Relaxed crystal structures

TiCoP (Pnma), relaxed in r2SCAN:
{"group": "Pnma", "cell": {"a": 6.001, "b": 3.532, "c": 6.789}, "sites": [["Ti", "4c", 0.0234, 0.25, 0.6791], ["Co", "4c", 0.1388, 0.25, 0.0627], ["P", "4c", 0.7678, 0.25, 0.1205]]}

TaOsP (Pnma), relaxed in r2SCAN:
{"group": "Pnma", "cell": {"a": 6.328, "b": 3.76, "c": 7.148}, "sites": [["Ta", "4c", 0.0228, 0.25, 0.6701], ["Os", "4c", 0.1456, 0.25, 0.0648], ["P", "4c", 0.7686, 0.25, 0.1243]]}

TaCoP (Pnma), relaxed in r2SCAN:
{"group": "Pnma", "cell": {"a": 6.073, "b": 3.566, "c": 6.94}, "sites": [["Ta", "4c", 0.0223, 0.25, 0.6716], ["Co", "4c", 0.1439, 0.25, 0.0656], ["P", "4c", 0.7795, 0.25, 0.1204]]}

Ta2ReCoP2 (Pmc21), relaxed in r2SCAN:
{"group": "Pmc2_1", "cell": {"a": 3.642, "b": 7.106, "c": 6.265}, "sites": [["Ta", "2a", 0, 0.4183, 0.023], ["Ta", "2b", 0.5, 0.0757, 0.9699], ["Co", "2a", 0, 0.8151, 0.1518], ["Re", "2b", 0.5, 0.6934, 0.8599], ["P", "2a", 0, 0.884, 0.7637], ["P", "2b", 0.5, 0.6292, 0.2275]]}

Ta2RuOsP2 (Pmc21), relaxed in r2SCAN:
{"group": "Pmc2_1", "cell": {"a": 3.735, "b": 7.155, "c": 6.314}, "sites": [["Ta", "2a", 0, 0.4207, 0.0236], ["Ta", "2b", 0.5, 0.0788, 0.9764], ["Ru", "2a", 0, 0.8145, 0.146], ["Os", "2b", 0.5, 0.6862, 0.8552], ["P", "2a", 0, 0.8755, 0.7684], ["P", "2b", 0.5, 0.6264, 0.2319]]}

TaRuP (P-62m), relaxed in r2SCAN:
{"group": "P-62m", "cell": {"a": 6.235, "c": 3.756}, "sites": [["Ta", "3g", 0.5905, 0, 0.5], ["Ru", "3f", 0.2563, 0, 0], ["P", "2c", "1/3", "2/3", 0], ["P", "1b", 0, 0, 0.5]]}

Ta3Co3BeP2 (P-62m), relaxed in r2SCAN:
{"group": "P-62m", "cell": {"a": 5.971, "c": 3.582}, "sites": [["Ta", "3g", 0.5927, 0, 0.5], ["Co", "3f", 0.2543, 0, 0], ["P", "2c", "1/3", "2/3", 0], ["Be", "1b", 0, 0, 0.5]]}
